Relaxed structures: MnZn3Te4

Biaxial strain was applied to MnZn3Te4 in the (110) plane. Positive strain is tensile. The atoms and the rest of the lattice relaxed, so that the only stress is the imposed one.

MnZn3Te4 (P-42m), -1.6% biaxial strain in the (110) plane, spin-polarized, relaxed in HSE06:
{"group": "Cmm2", "cell": {"a": 8.641, "b": 8.896, "c": 6.107}, "sites": [["Mn", "2a", 0, 0, 0.006], ["Te", "4d", 0.2464, 0.5, 0.7428], ["Te", "4e", 0, 0.256, 0.2519], ["Zn", "2b", 0, 0.5, 0.0001], ["Zn", "4c", 0.25, 0.25, 0.5022]]}

MnZn3Te4 (P-42m), -1.6% biaxial strain in the (110) plane, spin-polarized, relaxed in PBEsol:
{"group": "Cmm2", "cell": {"a": 8.488, "b": 8.748, "c": 5.988}, "sites": [["Mn", "2a", 0, 0, 0.0065], ["Te", "4d", 0.2496, 0.5, 0.7457], ["Te", "4e", 0, 0.2529, 0.2483], ["Zn", "2b", 0, 0.5, 0.0007], ["Zn", "4c", 0.25, 0.25, 0.5024]]}

MnZn3Te4 (P-42m), -1.6% biaxial strain in the (110) plane, spin-polarized, relaxed in r2SCAN:
{"group": "Cmm2", "cell": {"a": 8.586, "b": 8.841, "c": 6.066}, "sites": [["Mn", "2a", 0, 0, 0.0061], ["Te", "4d", 0.2473, 0.5, 0.7436], ["Te", "4e", 0, 0.2551, 0.251], ["Zn", "2b", 0, 0.5, 0.0003], ["Zn", "4c", 0.25, 0.25, 0.5022]]}

MnZn3Te4 (P-42m), -0.8% biaxial strain in the (110) plane, spin-polarized, relaxed in HSE06:
{"group": "Cmm2", "cell": {"a": 8.711, "b": 8.836, "c": 6.157}, "sites": [["Mn", "2a", 0, 0, 0.0028], ["Te", "4d", 0.2458, 0.5, 0.7441], ["Te", "4e", 0, 0.2554, 0.2534], ["Zn", "2b", 0, 0.5, 0.0001], ["Zn", "4c", 0.25, 0.25, 0.5011]]}

MnZn3Te4 (P-42m), -0.8% biaxial strain in the (110) plane, spin-polarized, relaxed in PBEsol:
{"group": "Cmm2", "cell": {"a": 8.557, "b": 8.686, "c": 6.036}, "sites": [["Mn", "2a", 0, 0, 0.0027], ["Te", "4d", 0.2487, 0.5, 0.7471], ["Te", "4e", 0, 0.2521, 0.25], ["Zn", "2b", 0, 0.5, 0.0007], ["Zn", "4c", 0.25, 0.25, 0.5012]]}

MnZn3Te4 (P-42m), -0.8% biaxial strain in the (110) plane, spin-polarized, relaxed in r2SCAN:
{"group": "Cmm2", "cell": {"a": 8.656, "b": 8.782, "c": 6.115}, "sites": [["Mn", "2a", 0, 0, 0.0029], ["Te", "4d", 0.2466, 0.5, 0.7449], ["Te", "4e", 0, 0.2545, 0.2525], ["Zn", "2b", 0, 0.5, 0.0002], ["Zn", "4c", 0.25, 0.25, 0.5011]]}

MnZn3Te4 (P-42m), +0.8% biaxial strain in the (110) plane, spin-polarized, relaxed in HSE06:
{"group": "Cmm2", "cell": {"a": 8.728, "b": 8.851, "c": 6.256}, "sites": [["Mn", "2a", 0, 0, 0.0025], ["Te", "4d", 0.2457, 0.5, 0.7441], ["Te", "4e", 0, 0.2552, 0.2536], ["Zn", "2b", 0, 0.5, 0.0002], ["Zn", "4c", 0.25, 0.25, 0.501]]}

MnZn3Te4 (P-42m), +0.8% biaxial strain in the (110) plane, spin-polarized, relaxed in PBEsol:
{"group": "Cmm2", "cell": {"a": 8.57, "b": 8.695, "c": 6.134}, "sites": [["Mn", "2a", 0, 0, 0.0027], ["Te", "4d", 0.2488, 0.5, 0.747], ["Te", "4e", 0, 0.2522, 0.2504], ["Zn", "2b", 0, 0.5, 0.0005], ["Zn", "4c", 0.25, 0.25, 0.5011]]}

MnZn3Te4 (P-42m), +0.8% biaxial strain in the (110) plane, spin-polarized, relaxed in r2SCAN:
{"group": "Cmm2", "cell": {"a": 8.673, "b": 8.795, "c": 6.214}, "sites": [["Mn", "2a", 0, 0, 0.0023], ["Te", "4d", 0.2464, 0.5, 0.7448], ["Te", "4e", 0, 0.2543, 0.2528], ["Zn", "2b", 0, 0.5, 0.0005], ["Zn", "4c", 0.25, 0.25, 0.501]]}

MnZn3Te4 (P-42m), +1.6% biaxial strain in the (110) plane, spin-polarized, relaxed in HSE06:
{"group": "Cmm2", "cell": {"a": 8.678, "b": 8.922, "c": 6.306}, "sites": [["Mn", "2a", 0, 0, 0.0048], ["Te", "4d", 0.2462, 0.5, 0.743], ["Te", "4e", 0, 0.2556, 0.2527], ["Zn", "2b", 0, 0.5, 0.0003], ["Zn", "4c", 0.25, 0.25, 0.5018]]}

MnZn3Te4 (P-42m), +1.6% biaxial strain in the (110) plane, spin-polarized, relaxed in PBEsol:
{"group": "Cmm2", "cell": {"a": 8.517, "b": 8.764, "c": 6.182}, "sites": [["Mn", "2a", 0, 0, 0.0051], ["Te", "4d", 0.2493, 0.5, 0.7457], ["Te", "4e", 0, 0.2525, 0.2493], ["Zn", "2b", 0, 0.5, 0.001], ["Zn", "4c", 0.25, 0.25, 0.502]]}

MnZn3Te4 (P-42m), +1.6% biaxial strain in the (110) plane, spin-polarized, relaxed in r2SCAN:
{"group": "Cmm2", "cell": {"a": 8.623, "b": 8.865, "c": 6.263}, "sites": [["Mn", "2a", 0, 0, 0.0046], ["Te", "4d", 0.2469, 0.5, 0.7437], ["Te", "4e", 0, 0.2547, 0.2518], ["Zn", "2b", 0, 0.5, 0.0007], ["Zn", "4c", 0.25, 0.25, 0.5018]]}

MnZn3Te4 (P-42m), +1.6% biaxial strain in the (110) plane, other dimensions held, spin-polarized, relaxed in HSE06:
{"group": "Cmm2", "cell": {"a": 8.781, "b": 8.922, "c": 6.306}, "sites": [["Mn", "2a", 0, 0, 0.0027], ["Te", "4d", 0.2457, 0.5, 0.744], ["Te", "4e", 0, 0.2553, 0.2536], ["Zn", "2b", 0, 0.5, 0.0002], ["Zn", "4c", 0.25, 0.25, 0.501]]}

MnZn3Te4 (P-42m), +1.6% biaxial strain in the (110) plane, other dimensions held, spin-polarized, relaxed in PBEsol:
{"group": "Cmm2", "cell": {"a": 8.626, "b": 8.764, "c": 6.182}, "sites": [["Mn", "2a", 0, 0, 0.0027], ["Te", "4d", 0.2487, 0.5, 0.7469], ["Te", "4e", 0, 0.2522, 0.2504], ["Zn", "2b", 0, 0.5, 0.0006], ["Zn", "4c", 0.25, 0.25, 0.5011]]}

MnZn3Te4 (P-42m), +1.6% biaxial strain in the (110) plane, other dimensions held, spin-polarized, relaxed in r2SCAN:
{"group": "Cmm2", "cell": {"a": 8.725, "b": 8.865, "c": 6.263}, "sites": [["Mn", "2a", 0, 0, 0.0026], ["Te", "4d", 0.2465, 0.5, 0.7447], ["Te", "4e", 0, 0.2544, 0.2528], ["Zn", "2b", 0, 0.5, 0.0004], ["Zn", "4c", 0.25, 0.25, 0.501]]}
